Relaxed point defects in CuAu3Ti4 (P4mm)

Each is one defect in a periodic cell, named by the atoms that it adds and removes. Nearby atoms may have rearranged, and its site needn't be the most stable one. Unless it was free, the lattice is the bulk crystal's, which may come from another functional.

One Cu vacancy (Au24Cu7Ti32), relaxed in r2SCAN:
63
Lattice="6.5417 6.5417 0 -6.5417 6.5417 0 0 0 12.092" pbc="T T T"
Au -1.621 1.621 1.422
Au 1.621 1.621 1.422
Au -4.921 4.921 1.422
Au -1.635 4.906 1.434
Au 1.635 4.906 1.434
Au 4.921 4.921 1.422
Au -1.635 8.177 1.434
Au 1.635 8.177 1.434
Ti 0 0 2.886
Ti -3.271 3.271 2.876
Ti 0 3.261 2.88
Ti 3.271 3.271 2.876
Ti -3.281 6.542 2.88
Ti 0 6.542 2.888
Ti 3.281 6.542 2.88
Ti 0 9.822 2.88
Ti -1.636 4.905 4.548
Ti 1.636 4.905 4.548
Ti -1.636 8.178 4.548
Ti 1.636 8.178 4.548
Ti -1.634 1.634 4.561
Ti 1.634 1.634 4.561
Ti -4.908 4.908 4.561
Ti 4.908 4.908 4.561
Au -3.271 3.271 5.948
Au 3.271 3.271 5.948
Au 0 0 5.969
Au 0 3.281 5.956
Au -3.26 6.542 5.956
Au 0 6.542 5.958
Au 3.26 6.542 5.956
Au 0 9.802 5.956
Au -1.654 1.654 7.7
Au 1.654 1.654 7.7
Au -4.888 4.888 7.7
Au -1.639 4.902 7.724
Au 1.639 4.902 7.724
Au 4.888 4.888 7.7
Au -1.639 8.181 7.724
Au 1.639 8.181 7.724
Ti 0 0 9.028
Ti 0 3.256 9.129
Ti -3.286 6.542 9.129
Ti 0 6.542 9.118
Ti 3.286 6.542 9.129
Ti 0 9.828 9.129
Ti -3.271 3.271 9.154
Ti 3.271 3.271 9.154
Ti -1.596 1.596 10.783
Ti 1.596 1.596 10.783
Ti -4.946 4.946 10.783
Ti -1.63 4.912 10.764
Ti 1.63 4.912 10.764
Ti 4.946 4.946 10.783
Ti -1.63 8.172 10.764
Ti 1.63 8.172 10.764
Cu -3.271 3.271 12.051
Cu 0 3.275 12.074
Cu 3.271 3.271 12.051
Cu -3.267 6.542 12.074
Cu 0 6.542 12.067
Cu 3.267 6.542 12.074
Cu 0 9.809 12.074
